Relaxed point defects in Mg2TiO4 (P4122)

Each is one defect in a periodic cell, named by the atoms that it adds and removes. Nearby atoms may have rearranged, and its site needn't be the most stable one. Unless it was free, the lattice is the bulk crystal's, which may come from another functional.

One interstitial H atom (HMg32O64Ti16, charge +1), loosely relaxed in r2SCAN:
113
Lattice="5.9779 5.9779 -8.3959 5.9779 -5.9779 -8.3959 -5.9779 5.9779 -8.3959" pbc="T T T"
Mg 4.494 5.987 -23.081
O 4.426 3.095 -21.12
Mg 5.971 4.515 -20.96
O 4.4 5.825 -21.013
O 7.528 3.117 -20.859
Mg 4.316 7.496 -19.993
O 2.884 4.428 -19.029
O 6.134 1.56 -18.879
Ti 7.405 2.965 -18.894
O 6.159 4.405 -18.888
O 8.866 1.545 -18.76
O 2.888 1.557 -18.761
O 2.848 7.532 -18.748
Mg 4.474 4.481 -17.849
O 1.557 2.888 -16.929
O 7.539 2.882 -16.928
O 1.545 8.874 -16.919
O 7.547 0.147 -16.821
O 1.571 0.162 -16.813
O 4.417 0.154 -16.783
O 10.397 0.162 -16.758
Ti 2.996 1.416 -16.811
Ti 8.966 1.415 -16.784
Mg 0.002 1.486 -16.791
Mg 5.981 1.475 -16.806
O 1.554 6.139 -16.808
O 4.416 6.151 -16.785
Ti 2.968 7.402 -16.787
O 4.433 2.893 -16.666
Mg 1.486 4.476 -15.762
Mg 7.486 4.462 -15.729
O 3.11 1.563 -14.84
O 9.067 1.556 -14.825
O 3.087 7.543 -14.832
Mg 4.491 0.002 -14.705
O -0.149 1.572 -14.708
O 5.833 1.564 -14.725
Ti -1.414 2.995 -14.696
Ti 4.59 2.968 -14.717
O -0.15 4.412 -14.66
O 5.818 4.415 -14.672
Mg -1.472 5.977 -14.669
Mg 4.51 5.989 -14.712
O -0.162 7.551 -14.711
Ti -1.408 8.986 -14.665
O -0.154 10.399 -14.661
O 9.064 -1.558 -14.559
O 3.077 4.446 -14.579
O 3.074 -1.532 -14.549
Mg 1.537 1.521 -13.689
Mg 7.482 1.507 -13.646
Mg 1.501 7.495 -13.64
O 4.406 -2.871 -12.732
O -1.561 3.098 -12.73
O 4.409 3.103 -12.746
Ti 2.987 4.575 -12.693
Mg 5.968 -1.474 -12.592
Ti 2.989 -1.408 -12.601
Ti 8.948 -1.419 -12.593
O 4.398 -0.144 -12.621
O 7.539 -0.147 -12.569
Mg -0.003 4.472 -12.574
Mg 5.972 4.5 -12.594
O -1.561 5.818 -12.602
O 1.562 5.818 -12.57
O 4.4 5.826 -12.629
O 7.527 -2.878 -12.46
O 1.539 -0.088 -12.497
O 7.53 3.086 -12.455
O 1.584 3.081 -12.441
Mg 4.46 1.516 -11.551
H 0.501 1.13 -11.499
Mg -1.509 7.484 -11.545
O 0.134 1.472 -10.655
O 2.92 -1.584 -10.628
O -3.093 4.419 -10.631
O 2.908 4.431 -10.594
O 6.132 -4.406 -10.478
Ti 7.39 -2.986 -10.491
O 6.134 -1.561 -10.517
Mg 7.442 0.006 -10.488
O 6.109 1.577 -10.466
Ti 7.379 2.992 -10.493
Ti 1.596 3.105 -10.468
O 0.187 4.379 -10.506
O 6.132 4.423 -10.52
Mg 1.483 6 -10.507
Mg 1.595 -0.102 -10.376
O 2.873 1.553 -10.346
Mg -1.497 4.471 -9.457
Mg 4.491 -1.516 -9.436
Mg 4.514 4.49 -9.415
O 1.509 2.872 -8.549
O 1.557 0.158 -8.39
O 4.401 0.154 -8.366
Mg 0.003 1.475 -8.376
Mg 5.972 1.493 -8.391
O 4.426 -3.092 -8.255
Ti 3.007 1.419 -8.343
O -1.544 2.878 -8.277
O 4.397 2.889 -8.256
Mg -4.476 4.48 -7.349
Mg 1.495 4.472 -7.34
O 3.084 1.554 -6.419
O -0.162 1.58 -6.309
Ti -1.421 2.997 -6.3
O -0.167 4.418 -6.276
O 3.096 -1.549 -6.16
Mg 1.498 1.508 -5.234
Ti 2.985 -1.41 -4.196
O 1.562 -0.155 -4.177
Mg -1.508 1.512 -3.152
Mg 1.482 0.005 -2.103

One interstitial H atom (HMg32O64Ti16, charge -1), loosely relaxed in r2SCAN:
113
Lattice="5.9779 5.9779 -8.3959 5.9779 -5.9779 -8.3959 -5.9779 5.9779 -8.3959" pbc="T T T"
Mg 4.492 6.021 -23.078
O 4.421 3.109 -21.14
Mg 5.977 4.498 -20.984
O 4.409 5.833 -21.014
O 7.529 3.097 -20.869
O 2.908 4.424 -19.047
O 6.112 1.554 -18.888
Ti 7.392 2.953 -18.87
O 6.126 4.409 -18.924
O 2.895 1.521 -18.783
O 8.819 1.538 -18.778
O 2.899 7.518 -18.754
Mg 4.48 4.458 -17.835
O 1.731 2.906 -16.991
O 7.434 2.87 -16.934
O 1.561 8.858 -16.923
O 4.417 0.131 -16.763
O 7.49 0.125 -16.819
O 1.565 0.156 -16.824
O 10.391 0.162 -16.777
Ti 3 1.407 -16.804
Mg 5.961 1.454 -16.797
O 1.567 6.124 -16.81
O 4.415 6.12 -16.764
Ti 2.989 7.38 -16.793
Mg 0.004 7.462 -16.788
Ti 8.932 1.402 -16.734
O 4.446 2.865 -16.654
H -0.08 3.358 -16.056
Mg 7.505 4.447 -15.748
Mg 1.448 4.464 -15.713
Ti -1.243 3.122 -14.889
O 3.091 1.543 -14.83
O 9.056 1.539 -14.842
O 3.09 7.518 -14.822
Mg 4.49 -0.016 -14.684
O -0.151 1.549 -14.71
O 5.814 1.549 -14.698
Ti 4.564 2.978 -14.692
O 5.827 4.4 -14.676
Mg 4.495 5.964 -14.689
O -0.152 7.594 -14.71
Ti -1.415 9.007 -14.713
O -0.157 10.42 -14.679
O 3.09 -1.566 -14.561
O 9.069 -1.534 -14.573
O 3.082 4.415 -14.553
Mg -1.486 6.048 -14.631
O -0.1 4.637 -14.476
Mg 7.494 1.496 -13.652
Mg 1.504 1.505 -13.644
Mg 1.503 7.472 -13.634
O -1.531 3.132 -12.732
O 4.43 3.085 -12.726
Mg 5.975 -1.496 -12.587
Ti 2.974 -1.434 -12.589
Ti 8.972 -1.406 -12.607
O 1.567 -0.155 -12.577
O 4.41 -0.169 -12.606
O 7.536 -0.161 -12.573
Ti -2.944 4.502 -12.635
Mg 5.991 4.489 -12.599
Ti 2.984 4.562 -12.592
O -1.609 5.85 -12.564
O 4.419 5.815 -12.608
O 7.548 -2.892 -12.471
O 7.533 3.069 -12.461
Mg -0.019 4.527 -12.524
O 1.589 5.832 -12.529
O 1.564 3.083 -12.444
Mg -1.5 1.536 -11.577
Mg -1.514 7.51 -11.554
Mg 4.482 1.5 -11.543
Mg 4.457 7.475 -11.515
O 2.877 -1.551 -10.64
O -3.095 4.39 -10.62
O 2.893 4.405 -10.62
O 6.14 -4.402 -10.456
Ti 7.437 -2.999 -10.506
O 6.152 -1.581 -10.512
Mg 1.474 -0.015 -10.495
Mg 7.467 -0.006 -10.495
O 0.155 1.559 -10.473
O 6.14 1.555 -10.466
Ti 1.429 2.976 -10.493
Ti 7.411 2.995 -10.501
O 0.162 4.398 -10.49
O 6.137 4.404 -10.514
Mg 1.486 5.97 -10.47
O 2.893 1.537 -10.355
Mg 4.475 -1.486 -9.474
Mg -1.51 4.46 -9.443
Mg 4.477 4.482 -9.446
O 1.558 2.869 -8.524
Mg 5.986 -4.5 -8.406
O 4.12 -3.076 -8.385
O 1.57 0.144 -8.415
O 4.422 0.157 -8.36
Ti 2.99 1.405 -8.386
Mg -0.001 1.471 -8.395
O -1.553 2.874 -8.253
O 4.425 2.893 -8.271
Mg -4.469 4.475 -7.351
Mg 1.493 4.461 -7.348
O 3.087 1.576 -6.431
O -0.155 1.554 -6.315
Ti -1.421 2.974 -6.286
O -0.158 4.394 -6.264
O 3.127 -1.516 -6.188
Mg 1.508 1.478 -5.238
O -1.556 3.074 -4.324
O 1.562 -0.182 -4.187
Mg 1.503 -0.013 -2.131

One interstitial H atom (HMg32O64Ti16, atomic moments summing to 0.9 μB), loosely relaxed in r2SCAN:
113
Lattice="5.9779 5.9779 -8.3959 5.9779 -5.9779 -8.3959 -5.9779 5.9779 -8.3959" pbc="T T T"
Mg 4.492 5.987 -23.082
O 4.428 3.101 -21.111
Mg 5.978 4.51 -20.962
O 4.405 5.83 -21.012
O 7.532 3.106 -20.858
Mg 4.302 7.502 -19.997
O 2.886 4.431 -19.027
O 6.13 1.564 -18.869
Ti 7.402 2.962 -18.892
O 6.159 4.406 -18.889
O 2.883 1.559 -18.768
O 8.864 1.555 -18.753
O 2.847 7.531 -18.743
Mg 4.478 4.481 -17.843
O 1.553 2.891 -16.929
O 7.539 2.885 -16.926
O 1.549 8.871 -16.919
O 1.566 0.161 -16.818
O 4.416 0.15 -16.786
O 7.543 0.155 -16.809
Ti 3.004 1.418 -16.805
Ti 8.963 1.415 -16.782
Mg 0.001 1.488 -16.792
Mg 5.977 1.486 -16.785
O 1.56 6.134 -16.804
O 4.419 6.151 -16.778
Ti 2.977 7.394 -16.78
O 10.399 0.171 -16.749
O 4.424 2.885 -16.676
Mg 1.513 4.471 -15.733
Mg 7.485 4.466 -15.733
O 3.102 1.546 -14.85
O 9.061 1.562 -14.82
O 3.085 7.553 -14.833
Mg 4.5 0.011 -14.701
O -0.16 1.57 -14.718
O 5.817 1.57 -14.726
Ti -1.415 2.999 -14.704
Ti 4.553 3.013 -14.698
O -0.16 4.418 -14.679
O 5.833 4.411 -14.673
Mg -1.483 5.984 -14.692
Mg 4.492 5.977 -14.675
O -0.153 7.552 -14.705
Ti -1.402 8.979 -14.671
O -0.148 10.404 -14.656
O 9.069 -1.553 -14.556
O 3.081 -1.534 -14.553
O 3.118 4.424 -14.6
Mg 1.525 1.495 -13.705
Mg 7.459 1.512 -13.655
Mg 1.509 7.476 -13.631
O 4.409 -2.875 -12.732
O -1.57 3.1 -12.738
O 4.42 3.08 -12.731
Mg 5.974 -1.476 -12.594
Ti 2.996 -1.42 -12.6
Ti 8.953 -1.418 -12.595
O 4.404 -0.152 -12.619
O 7.542 -0.143 -12.569
Mg -0.003 4.484 -12.591
Ti 2.957 4.53 -12.588
Mg 5.954 4.514 -12.59
O -1.571 5.824 -12.616
O 1.551 5.822 -12.561
O 4.423 5.839 -12.643
O 7.53 -2.876 -12.462
O 1.546 -0.107 -12.505
O 1.54 3.065 -12.534
O 7.528 3.089 -12.453
Mg 4.467 7.465 -11.558
H 0.458 1.118 -11.506
Mg 4.469 1.502 -11.544
Mg -1.507 7.481 -11.546
O 2.927 -1.587 -10.629
O 0.11 1.449 -10.647
O -3.089 4.419 -10.632
O 2.952 4.496 -10.574
O 6.13 -4.403 -10.476
Ti 7.391 -2.986 -10.488
O 6.135 -1.558 -10.519
Mg 7.445 0.004 -10.486
O 6.118 1.574 -10.463
Ti 7.378 2.997 -10.492
Ti 1.578 3.096 -10.536
O 0.172 4.393 -10.527
O 6.139 4.426 -10.51
Mg 1.48 5.988 -10.496
Mg 1.605 -0.102 -10.381
O 2.884 1.543 -10.354
Mg -1.485 4.472 -9.466
Mg 4.494 -1.497 -9.428
Mg 4.515 4.502 -9.41
O 1.535 2.846 -8.504
O 1.561 0.15 -8.395
O 4.399 0.168 -8.366
Mg 0.014 1.474 -8.375
Ti 2.978 1.461 -8.358
Mg 5.968 1.483 -8.389
O 4.421 -3.086 -8.26
O -1.539 2.881 -8.28
O 4.419 2.901 -8.246
Mg 1.505 4.46 -7.355
Mg -4.473 4.48 -7.35
O 3.095 1.564 -6.408
O -0.161 1.58 -6.311
Ti -1.412 2.995 -6.307
O -0.159 4.418 -6.277
O 3.09 -1.548 -6.163
Mg 1.499 1.508 -5.238
Ti 2.98 -1.406 -4.201
O 1.562 -0.15 -4.174
Mg 1.485 0.007 -2.1
